Relaxed structures: Mo3In on amorphous ZrO2

The learned potential PET-MAD made the oxide and the electrode by melting and quenching. DFT then relaxed the atoms toward forces of 0.1 eV/Å.

A periodic stack of oxide and electrode (In17Mo50O84Zr42), relaxed in r2SCAN:
193
Lattice="10.5 0 0 0 10.5 0 0 0 26.6569" pbc="T T T"
Zr 10.052 0 0.164
Zr 2.7 2.717 0.197
O 1.132 9.316 0.366
Zr 7.852 3.299 0.476
Zr 10.242 5.727 0.488
O 1.075 1.42 0.835
O 3.564 8.973 0.944
O 6.247 10.037 0.932
O 3.785 1.179 0.976
O 1.378 4.026 1.2
O 4.151 6.529 1.154
O 9.039 1.622 1.371
O 6.342 2.069 1.387
O 1.47 6.601 1.404
O 3.956 3.922 1.462
O 6.47 4.656 1.541
O 6.691 7.473 1.528
O 8.863 9.486 1.571
Zr 2.336 10.425 1.834
O 9.055 4.341 1.91
O 9.409 6.85 2.025
Zr 7.434 0.354 2.374
Zr 0.114 2.745 2.386
Zr 4.834 8.272 2.39
Zr 2.719 5.31 2.458
Zr 7.612 6.028 2.713
Zr 5.681 3.24 3.038
O 1.638 1.605 3.239
O 1.039 9.414 3.225
Zr 9.758 8.433 3.261
O 3.588 9.789 3.385
O 3.308 7.175 3.459
O 6.053 9.642 3.494
O 1.144 4.723 3.665
O 7.104 1.835 3.768
O 5.85 6.992 3.762
O 4.111 4.637 4.072
O 8.538 9.921 4.13
O 4.493 2.03 4.221
O 9.815 2.204 4.192
O 6.935 4.561 4.157
O 8.313 7.309 4.232
Zr 2.293 8.481 4.71
O 0.481 7.455 4.756
Zr 6.891 8.513 5.054
Zr 4.595 0.143 5.166
Zr 1.001 1.39 5.215
Zr 4.617 6.388 5.321
Zr 8.261 1.242 5.45
Zr 0.811 5.514 5.45
O 4.549 8.551 5.517
O 2.416 10.367 5.565
O 1.786 3.187 5.767
Zr 3.787 3.26 5.795
O 9.402 5.219 5.866
O 2.634 6.564 5.859
O 6.619 10.397 5.952
Zr 7.499 4.902 6.123
O 6.546 6.824 6.238
O 9.977 0.696 6.289
O 7.674 2.872 6.479
O 5.122 4.691 6.506
O 4.283 1.491 6.699
In 1.862 4.802 8.392
Mo 4.815 4.347 8.582
Mo 4.053 2.07 8.666
In 7.503 3.129 8.741
In 1.418 1.004 8.936
In 9.387 5.755 9.087
In 2.695 8.815 9.143
In 5.997 10.288 9.58
Mo 3.775 6.276 10.019
In 6.644 6.879 9.965
In 10.138 2.905 10.068
In 10.065 9.436 10.273
Mo 1.156 6.791 10.542
Mo 5.676 2.356 10.62
Mo 2.79 3.324 10.702
Mo 3.466 0.484 10.987
Mo 8.264 1.038 11.384
Mo 7.865 4.399 11.419
Mo 5.312 4.658 11.465
Mo 4.605 8.506 11.526
Mo 9.119 7.075 11.639
Mo 7.4 9.021 11.843
Mo 1.184 1.378 11.916
Mo 0.066 4.86 12.002
Mo 1.852 8.745 12.035
Mo 2.978 5.885 12.341
Mo 5.721 0.501 12.454
Mo 3.93 2.577 12.904
Mo 6.259 6.738 12.857
Mo 9.503 2.545 13.048
Mo 10.246 9.968 13.089
Mo 6.791 2.943 13.226
Mo 3.177 0.01 13.593
Mo 1.826 3.792 13.591
Mo 0.584 6.819 13.598
Mo 8.213 5.283 13.83
Mo 3.693 7.723 14.039
Mo 7.942 0.33 14.185
Mo 8.682 8.017 14.246
Mo 5.844 9.249 14.231
Mo 4.726 4.732 14.279
Mo 0.866 1.58 14.737
Mo 5.412 1.661 15.025
Mo 10.451 4.473 15.136
Mo 1.373 8.926 15.061
Mo 2.379 5.949 15.303
Mo 8.595 2.663 15.509
Mo 5.951 6.778 15.474
Mo 2.845 3.197 15.916
Mo 6.271 3.913 16.027
Mo 2.662 0.474 16.131
Mo 9.816 10.292 16.113
Mo 8.48 5.677 16.293
Mo 7.778 8.621 16.401
Mo 0.036 7.332 16.548
Mo 2.887 7.891 16.95
In 5.055 9.617 16.985
Mo 0 2.131 17.109
In 7.411 0.835 17.323
In 4.185 5.314 17.411
In 1.025 4.772 17.75
In 4.645 2.206 17.854
In 8.043 3.584 18.265
In 6.767 6.716 18.284
Mo 1.592 9.707 18.256
In 9.327 9.007 18.72
Mo 1.189 7.45 18.869
O 2.56 0.014 19.871
O 2.953 6.871 20.059
O 5.156 4.755 20.359
O 7.181 6.777 20.44
O 0.225 2.298 20.527
O 7.555 0.45 20.617
O 0.094 6.65 20.55
O 5.486 9.431 20.619
Zr 2.197 1.825 20.724
O 2.296 3.964 20.663
Zr 3.524 8.712 20.785
Zr 8.724 2.062 20.889
O 8.932 4.191 21.045
Zr 0.407 4.693 21.074
Zr 6.949 4.858 21.127
Zr 7.383 8.722 21.146
Zr 3.648 5.478 21.405
O 4.061 1.987 21.608
Zr 5.744 0.769 21.792
O 6.861 2.668 21.868
O 9.254 9.076 21.933
O 1.941 8.856 22.013
O 4.413 7.257 22.18
Zr 0.244 7.706 22.325
O 1.739 6.118 22.443
O 1.89 1.271 22.737
O 4.162 9.891 22.738
O 9.173 1.538 22.858
O 6.943 10.005 22.924
O 0.606 3.941 22.981
O 6.362 5.026 23.053
O 7.124 7.588 23.101
O 3.554 4.326 23.212
O 9.595 6.416 23.316
Zr 3.445 2.328 23.651
Zr 5.284 8.348 23.742
Zr 9.03 10.187 23.683
O 5.385 1.575 23.789
O 8.524 3.939 23.838
Zr 2.278 9.892 23.819
O 0.35 9.159 23.943
Zr 6.679 3.166 23.983
Zr 1.898 5.181 24.206
Zr 10.14 2.843 24.336
Zr 7.896 6.043 24.276
O 3.207 8.321 24.731
O 1.794 3.213 25.035
O 3.217 0.836 25.115
O 10.228 0.946 25.056
O 5.741 9.62 25.295
O 5.988 7.002 25.399
O 7.247 1.908 25.604
O 3.376 5.69 25.588
O 0.918 6.368 25.562
O 8.583 9.554 25.577
O 4.526 3.118 25.682
O 6.851 4.508 25.666
O 9.672 3.854 26.129
O 8.612 6.688 26.124
Zr 5.354 0.922 26.155
Zr 5.063 5.13 26.535
Zr 7.139 8.42 26.471
Zr 2.592 7.478 26.558

A periodic stack of oxide and electrode (In17Mo50O84Zr42), relaxed in r2SCAN:
193
Lattice="10.5 0 0 0 10.5 0 0 0 27.7961" pbc="T T T"
O 10.034 5.193 0.091
Zr 3.568 10.331 0.225
Zr 7.557 1.549 0.376
Zr 3.284 3.192 0.543
O 6.957 9.995 0.811
O 6.91 3.542 0.92
O 5.431 6.544 1.022
O 1.389 2.575 1.205
Zr 9.415 6.707 1.152
O 4.522 8.867 1.245
O 9.311 2.513 1.329
O 1.79 10.289 1.389
O 4.228 1.397 1.742
O 2.059 7.464 1.651
O 3.684 4.599 1.954
O 9.9 10.344 1.964
Zr 3.87 7.14 2.274
O 8.502 5.321 2.42
O 7.789 7.792 2.433
O 7.251 1.398 2.518
Zr 7.962 9.745 2.612
Zr 0.394 1.688 2.687
Zr 7.822 3.446 2.807
Zr 1.187 8.835 2.907
O 10.178 7.448 3.036
Zr 5.255 1.105 3.483
O 5.68 3.187 3.741
O 3.093 8.573 3.716
O 2.027 2.782 3.824
O 9.602 2.857 3.84
O 6.225 9.85 3.791
Zr 3.568 4.282 3.905
O 0.983 0.239 4.079
O 2.16 5.708 4.063
O 4.755 6.143 4.078
Zr 8.419 6.552 4.1
O 8.78 9.893 4.551
O 7.698 4.474 4.662
O 3.715 0.596 4.771
O 9.832 5.872 5.374
O 7.144 7.54 5.357
O 0.948 8.433 5.416
O 6.402 1.291 5.61
Zr 2.304 1.901 5.611
O 3.923 3.193 5.691
Zr 9.742 3.688 5.725
Zr 1.37 6.253 5.709
Zr 3.103 9.23 5.657
Zr 6.267 3.386 5.801
Zr 7.011 9.833 5.776
Zr 5.244 6.832 5.909
Zr 10.375 10.247 5.899
O 0.15 1.812 6.059
O 5.104 8.971 6.231
O 1.111 4.314 6.322
O 3.185 7.158 6.297
O 1.964 0.073 6.662
O 5.701 5.081 6.678
O 8.12 3.387 6.931
O 8.685 10.008 7.059
In 8.039 4.495 8.782
In 8.193 10.272 9.31
In 5.787 6.288 9.631
In 5.684 9.168 9.986
In 9.499 7.872 10.6
In 2.223 0.149 10.809
In 7.987 2.289 10.834
In 3.85 4.41 10.905
In 5.058 1.337 11.02
Mo 3.67 7.435 11.189
Mo 8.055 5.336 11.297
In 0.287 3.534 11.397
Mo 10.061 0.408 11.61
Mo 1.461 8.252 12.096
Mo 4.278 9.567 12.549
Mo 2.734 2.382 12.612
Mo 6.02 3.347 12.613
Mo 5.353 6.461 12.587
Mo 7.41 8.354 12.582
Mo 2.252 5.722 12.777
Mo 9.837 6.093 12.824
Mo 9.875 9.086 13.335
Mo 7.372 0.871 13.46
Mo 8.789 3.237 13.528
Mo 7.242 5.24 13.72
Mo 10.461 1.379 13.826
Mo 1.967 9.947 13.904
Mo 4.702 1.293 14.102
Mo 1.076 3.982 14.079
Mo 4.168 4.347 14.168
Mo 3.503 7.548 14.319
Mo 5.882 8.856 14.519
Mo 0.749 7.052 14.722
Mo 8.265 7.226 14.881
Mo 2.379 1.933 15.232
Mo 8.387 9.864 15.26
Mo 6.523 3.269 15.376
Mo 9.708 4.853 15.586
Mo 5.602 6.152 15.553
Mo 3.678 10.125 16.03
Mo 8.932 2.048 16.089
Mo 2.543 5.257 16.101
Mo 6.315 0.632 16.171
Mo 0.486 10.366 16.216
Mo 1.94 8.27 16.648
Mo 4.308 2.525 16.812
Mo 0.737 3.057 16.836
Mo 9.512 7.976 16.871
Mo 7.714 5.135 17.041
Mo 4.408 7.791 17.058
Mo 6.852 8.055 17.109
Mo 4.747 4.954 17.614
Mo 0.5 5.934 17.661
Mo 6.816 2.485 17.943
Mo 2.479 0.756 18.053
In 8.125 10.291 18.233
Mo 5.273 10.481 18.374
Mo 9.507 3.89 18.491
In 10.387 1.223 18.807
Mo 2.559 6.555 18.961
In 0.567 8.905 19.015
In 2.45 3.683 19.051
In 8.569 6.817 19.269
Mo 3.324 9.222 19.341
Mo 4.782 2.163 19.521
In 5.358 7.211 19.684
In 6.657 4.592 19.76
O 10.135 3.519 20.443
O 1.875 6.517 20.927
O 7.655 8.264 21.32
Zr 0.431 5.107 21.442
O 9.425 6.311 21.377
O 3.006 9.475 21.353
O 7.844 1.794 21.54
Zr 7.428 10.182 21.606
O 4.681 2.349 21.709
Zr 9.795 2.03 21.836
O 9.699 10.375 21.819
Zr 3.167 7.501 22.087
O 5.576 10.154 22.28
Zr 6.534 3.154 22.407
Zr 3.665 0.433 22.587
O 2.125 2.024 22.623
O 4.199 5.768 22.632
Zr 3.299 3.794 22.743
Zr 8.045 6.874 22.756
O 9.6 3.79 22.861
O 1.612 4.936 23.146
O 7.125 5.013 23.129
O 1.529 8.085 23.277
Zr 0.118 9.595 23.411
O 6.313 7.528 23.739
O 9.275 8.136 23.717
O 3.982 8.756 23.762
O 7.599 10.302 23.754
O 10.099 1.314 23.93
O 5.06 3.709 23.852
O 7.462 2.43 24.113
O 1.992 10.454 24.178
O 4.692 0.9 24.358
Zr 5.438 5.832 24.462
Zr 5.807 9.466 24.514
Zr 8.636 4.048 24.736
Zr 1.446 1.873 24.774
O 2.874 3.342 24.786
O 8.726 6.051 24.857
O 3.364 6.412 25.087
Zr 2.509 8.34 25.17
Zr 8.467 0.817 25.303
O 0.209 3.764 25.324
Zr 1.697 5.23 25.355
O 10.08 9.691 25.463
Zr 5.123 2.516 25.597
O 0.858 7.043 25.639
O 6.671 4.415 25.684
Zr 9.141 7.771 25.842
O 7.381 8.937 25.945
O 5.636 6.722 26.267
O 6.562 1.295 26.385
O 8.74 2.761 26.442
O 4.751 9.326 26.424
O 0.844 1.444 26.629
O 2.113 9.431 26.832
O 3.716 1.603 26.945
O 4.677 3.988 27.083
O 1.968 4.254 27.165
O 8.947 0.432 27.283
Zr 0.029 3.314 27.51
Zr 6.317 5.177 27.568
O 7.847 6.808 27.581
Zr 0.29 10.136 27.63
Zr 6.116 8.28 27.659
O 10.017 8.262 27.746

A periodic stack of oxide and electrode (In17Mo50O84Zr42), relaxed in r2SCAN:
193
Lattice="10.5 0 0 0 10.5 0 0 0 27.0471" pbc="T T T"
Zr 7.802 9.354 0.038
O 4.249 10.214 0.048
O 3.628 3.143 0.121
O 8.68 4.205 0.105
Zr 1.171 5.65 0.082
Zr 6.139 6.228 0.114
Zr 3.291 8.475 0.144
Zr 7.471 2.494 0.275
O 0.196 1.036 0.433
Zr 1.723 2.381 0.701
O 4.399 6.789 0.806
O 8.096 0.684 0.919
O 5.626 1.677 0.891
O 6.25 4.295 1.107
O 1.984 7.192 1.318
O 10.137 6.279 1.364
O 6.271 9.069 1.378
O 1.474 4.24 1.527
O 7.612 6.661 1.501
O 8.985 9.051 1.833
Zr 4.642 3.415 1.907
O 3.231 1.412 2
Zr 5.029 0.071 2.151
Zr 8.629 4.922 2.175
Zr 9.629 0.683 2.266
O 8.334 2.758 2.319
O 3.63 9.043 2.333
Zr 0.152 7.841 2.557
O 0.738 9.845 2.732
O 0.756 2.029 2.773
O 3.513 4.838 2.926
Zr 3.62 6.951 2.946
Zr 7.254 8.174 3.011
O 5.672 6.838 3.191
O 5.479 2.362 3.443
O 10.06 4.59 3.502
Zr 2.137 0.604 3.606
O 6.376 10.035 3.629
Zr 1.458 4.034 3.677
O 7.307 4.7 3.928
O 1.647 7.274 3.901
O 9.127 7.556 3.973
O 8.865 0.802 4.132
Zr 7.675 2.669 4.337
O 2.649 2.515 4.43
O 3.857 0.198 4.679
O 3.96 6.775 5.038
Zr 5.932 5.926 5.078
O 6.847 8.02 5.099
O 1.203 0.247 5.444
Zr 4.448 2.446 5.383
O 1.76 4.85 5.467
O 6.428 1.559 5.66
Zr 6.417 10.007 5.687
O 5.137 4.239 5.762
Zr 1.959 6.743 5.83
O 9.015 2.669 5.851
Zr 9.808 0.88 6.086
Zr 8.714 7.559 6.128
O 0.038 7.053 6.414
O 8.486 9.725 6.354
O 7.39 6.083 6.583
Zr 3.022 10.236 6.622
O 4.935 9.511 6.84
O 3.731 1.6 7.073
O 2.447 8.317 7.164
In 7.407 2.372 8.256
In 6.919 5.169 8.589
Mo 8.514 10.212 8.58
In 0.876 0.486 8.727
In 5.797 9.515 9.1
Mo 2.119 8.415 9.216
In 4.435 1.603 9.253
In 0.937 3.156 9.616
In 10.438 6.4 9.715
In 4.172 4.246 10.043
Mo 7.743 7.651 9.957
Mo 9.132 1.521 10.342
Mo 3.937 7.107 10.318
Mo 9.853 9.095 10.309
Mo 8.853 4.423 10.722
Mo 3.417 9.914 10.658
In 6.654 2.716 11.388
Mo 1.893 5.016 11.428
Mo 6.202 5.837 11.351
Mo 1.397 7.995 11.624
Mo 7.847 10.241 11.603
Mo 0.727 0.625 11.714
Mo 5.454 8.71 11.957
Mo 2.906 2.329 12.111
Mo 8.431 7.415 12.201
Mo 10.46 3.279 12.338
Mo 3.44 6.792 12.719
Mo 5.589 0.599 12.931
Mo 7.874 4.748 13.044
Mo 4.744 4.434 13.138
Mo 0.15 5.949 13.067
Mo 2.646 9.951 13.123
Mo 8.685 1.474 13.386
Mo 10.269 9.487 13.568
Mo 6.085 6.905 13.809
Mo 1.016 1.662 14.141
Mo 2.068 4.431 14.245
Mo 6.509 2.731 14.338
Mo 7.591 9.256 14.27
Mo 3.755 1.613 14.425
Mo 1.568 7.697 14.553
Mo 4.47 9.01 14.719
Mo 8.92 6.71 14.8
Mo 9.528 3.848 14.989
Mo 6.667 5.025 15.531
Mo 6.23 0.332 15.624
Mo 4.076 6.391 15.591
Mo 9.587 0.751 15.726
Mo 1.807 10.219 15.842
Mo 4.399 3.87 15.977
Mo 1.942 2.808 16.19
Mo 0.815 5.814 16.168
Mo 6.812 7.783 16.297
Mo 9.906 8.493 16.36
Mo 7.764 2.49 16.453
Mo 2.452 7.791 16.936
Mo 4.944 9.118 17.309
In 4.041 1.386 17.36
In 8.669 5.635 17.524
In 10.2 2.989 17.825
In 7.883 9.975 17.836
Mo 0.318 10.41 17.786
Mo 5.191 6.519 17.94
In 2.704 5.006 18.045
In 6.255 4.008 18.281
In 0.299 7.404 18.735
In 2.81 9.781 18.999
Zr 5.927 1.361 19.915
O 7.562 0.168 19.959
O 4.952 6.607 20.134
O 7.247 2.846 20.233
O 2.546 4.816 20.335
O 0.765 7.153 20.799
O 4.556 2.657 20.898
Zr 4.469 4.75 20.917
O 7.138 8.28 21.063
Zr 4.986 8.404 21.093
O 10.4 10.323 21.089
O 5.038 0.013 21.237
O 10.336 3.2 21.155
Zr 0.735 5.125 21.27
O 9.092 5.403 21.527
Zr 8.435 9.919 21.63
Zr 8.299 3.449 21.748
O 3.167 8.024 22.034
Zr 1.18 8.882 21.996
O 2.311 0.187 22.056
O 6.495 4.912 22.058
Zr 7.646 6.685 22.223
Zr 0.566 1.519 22.309
O 8.774 1.447 22.465
O 9.46 8.263 22.514
Zr 3.963 1.388 22.564
O 2.299 2.642 22.564
O 6.115 2.171 22.922
O 4.078 5.102 22.982
O 1.476 5.316 23.048
O 5.558 7.683 23.01
O 7.276 9.944 23.345
O 0.338 0.045 23.766
O 7.985 3.704 23.847
Zr 3.155 6.847 23.801
O 1.292 7.853 23.794
O 0.226 2.983 23.916
Zr 5.754 4.061 23.967
O 8.186 6.613 24.083
Zr 7.471 1.353 24.197
O 4.546 0.248 24.253
Zr 2.129 3.793 24.349
O 4 2.865 24.379
Zr 9.84 7.64 24.499
Zr 5.733 9.044 24.57
Zr 9.485 3.95 25.248
O 3.983 8.057 25.227
O 5.855 5.33 25.426
O 2.543 5.657 25.441
O 6.245 2.592 25.561
O 10.275 5.946 25.58
Zr 0.654 0.074 25.734
O 8.807 1.999 25.694
O 6.745 0.048 25.755
O 9.415 9.129 25.789
O 2.272 1.345 25.886
O 6.692 7.936 26.041
Zr 4.458 1.495 26.059
O 0.946 3.702 26.194
O 1.548 8.98 26.398

A periodic stack of oxide and electrode (In17Mo50O84Zr42), relaxed in r2SCAN:
193
Lattice="10.5 0 0 0 10.5 0 0 0 26.7138" pbc="T T T"
O 4.4 2.505 0.068
Zr 3.712 7.309 0.208
Zr 8.85 8.95 0.255
O 2.522 0.424 0.387
Zr 6.703 5.71 0.531
O 4.881 9.048 0.457
O 8.429 2.389 0.649
Zr 9.789 4.133 0.562
O 1.097 2.812 0.657
O 10.466 10.464 1.043
Zr 6.329 2.394 1.101
O 7.354 7.724 1.087
O 2.076 8.054 1.098
O 0.623 5.324 1.301
O 4.942 6.33 1.431
O 9.897 7.846 1.598
O 3.048 4.253 1.67
O 7.888 10.179 1.669
O 5.231 0.838 1.869
O 8.309 5.286 1.878
O 6.032 4.201 1.959
Zr 1.847 9.862 2.039
Zr 6.033 9.331 2.206
Zr 9.308 1.222 2.388
O 9.862 3.22 2.613
Zr 1.146 6.746 2.622
Zr 1.526 3.246 2.805
O 1.103 1.114 3.044
O 7.367 2.076 3.039
Zr 8.442 7.24 2.988
O 3.761 9.648 3.034
Zr 4.138 5.056 3.206
O 3.211 6.965 3.283
Zr 7.557 4.121 3.53
O 6.478 7.88 3.509
O 3.498 2.714 3.6
O 1.2 8.812 3.677
O 1.722 5.001 3.753
O 10.191 6.63 3.974
Zr 4.338 0.981 4.079
O 6.244 10.379 4.155
O 9.355 0.944 4.374
O 5.706 4.324 4.361
O 8.716 8.725 4.358
O 7.867 5.85 4.517
Zr 3.129 8.339 4.798
Zr 0.876 0.92 5.146
O 1.112 2.91 5.087
O 2.812 0.166 5.167
Zr 7.436 1.339 5.171
O 3.686 5.246 5.275
O 8.048 3.316 5.415
Zr 6.908 8.664 5.513
O 5.409 1.952 5.604
Zr 10.294 8.061 5.574
O 4.888 8.368 5.63
O 1.693 7.144 5.773
Zr 1.686 4.792 5.902
Zr 4.841 3.881 6.234
O 0.2 9.879 6.23
Zr 8.331 5.269 6.449
O 8.573 7.35 6.539
O 7.558 10.347 6.466
O 10.244 4.872 6.796
O 2.947 3.727 7.073
O 6.405 4.811 7.086
In 9.378 10.079 8.546
In 1.127 7.269 8.586
In 6.242 8.815 8.62
In 3.15 9.702 8.73
Mo 0.031 4.593 8.946
Mo 6.553 5.712 8.901
In 0.745 1.783 9.01
Mo 2.47 4.469 9.044
In 3.961 6.818 8.984
In 4.029 1.919 9.297
Mo 8.518 7.205 9.268
In 7.323 1.963 10.31
Mo 8.012 4.861 10.644
Mo 5.129 4.21 10.768
In 0.22 8.728 10.975
Mo 7.805 9.497 10.983
Mo 5.185 10.048 11.014
Mo 0.469 5.783 11.141
Mo 5.827 7.273 11.078
Mo 2.336 0.398 11.326
Mo 2.068 3.174 11.252
Mo 9.93 3.27 11.294
Mo 2.91 8.282 11.372
Mo 9.843 0.82 11.494
Mo 3.231 5.676 11.566
Mo 4.748 1.921 12.051
In 8.591 7.114 12.197
Mo 7.113 0.586 12.903
Mo 7.017 3.167 12.923
Mo 6.14 5.599 12.918
Mo 0.886 7.166 13.442
Mo 6.348 8.47 13.444
Mo 4.277 9.948 13.411
Mo 1.219 4.516 13.534
Mo 9.12 4.743 13.483
Mo 1.526 9.775 13.531
Mo 2.514 1.722 13.635
Mo 3.654 7.222 13.646
Mo 9.975 1.97 13.745
Mo 3.977 4.13 13.664
In 9.232 9.483 13.97
In 5.29 1.739 14.813
Mo 8.111 6.742 15.018
Mo 6.842 3.992 15.332
Mo 8.172 1.496 15.469
Mo 5.648 6.197 15.537
Mo 6.481 9.695 15.544
Mo 2.717 5.859 15.621
Mo 1.68 3.234 15.79
Mo 9.499 3.732 15.806
Mo 0.493 0.704 15.863
Mo 0.135 6.217 15.86
Mo 4.218 8.287 15.944
Mo 1.508 8.543 15.873
Mo 3.094 0.483 15.987
Mo 4.156 3.859 16.515
In 9.206 8.945 16.857
In 8.134 5.422 17.581
In 5.583 1.568 17.653
Mo 1.206 4.789 17.729
In 6.576 7.892 17.782
Mo 2.549 1.992 17.988
Mo 4.272 6.023 18.034
In 10.019 2.162 18.088
Mo 2.242 7.27 18.104
Mo 3.544 9.489 18.108
Mo 1.204 10.212 18.229
O 0.666 4.67 19.832
O 0.153 9.582 19.883
O 4.423 9.459 20.01
O 3.029 2.571 20.093
O 7.927 5.38 20.206
O 4.381 5.685 20.203
O 1.983 7.153 20.169
Zr 2.651 4.49 20.263
Zr 3.457 0.698 20.629
O 5.992 7.606 20.678
O 7.843 0.281 20.821
O 8.658 2.719 20.931
Zr 9.844 0.773 20.97
Zr 9.55 4.622 20.981
Zr 3.874 7.599 21.016
Zr 6.275 9.571 21.12
Zr 0.585 8.157 21.346
Zr 6.366 5.75 21.365
O 5.345 0.96 21.51
O 2.252 10.099 21.766
O 5.886 3.878 21.879
O 9.938 6.635 21.93
O 0.551 2.006 22.042
Zr 7.006 2.146 21.952
O 2.184 4.55 22.349
O 10.049 9.611 22.35
O 4.617 8.921 22.492
O 2.176 7.632 22.687
O 7.138 8.807 22.818
O 4.718 6.317 22.875
O 9.565 4.219 22.974
O 8.232 0.995 23.329
O 7.36 5.891 23.258
Zr 0.863 3.335 23.48
Zr 2.805 9.447 23.639
O 6.857 2.897 23.871
Zr 8.725 9.536 23.876
Zr 2.823 5.945 23.961
Zr 9.423 6.027 24.13
Zr 5.885 4.648 24.217
Zr 5.7 8.238 24.282
O 0.856 5.347 24.439
O 3.954 4.264 24.504
O 4.482 10.175 24.625
O 1.344 10.227 24.687
O 2.017 2.421 24.938
O 3.543 7.827 24.86
O 9.594 7.942 24.878
Zr 8.046 1.96 25.201
O 9.991 2.749 25.272
O 7.229 8.965 25.353
O 5.756 6.49 25.508
O 9.231 0.172 25.592
O 8.78 5.38 25.94
Zr 0.728 1.063 26.012
O 6.563 3.98 26.123
O 2.815 5.723 26.09
O 6.462 1.116 26.152
Zr 2.882 3.687 26.408
Zr 4.477 0.456 26.452
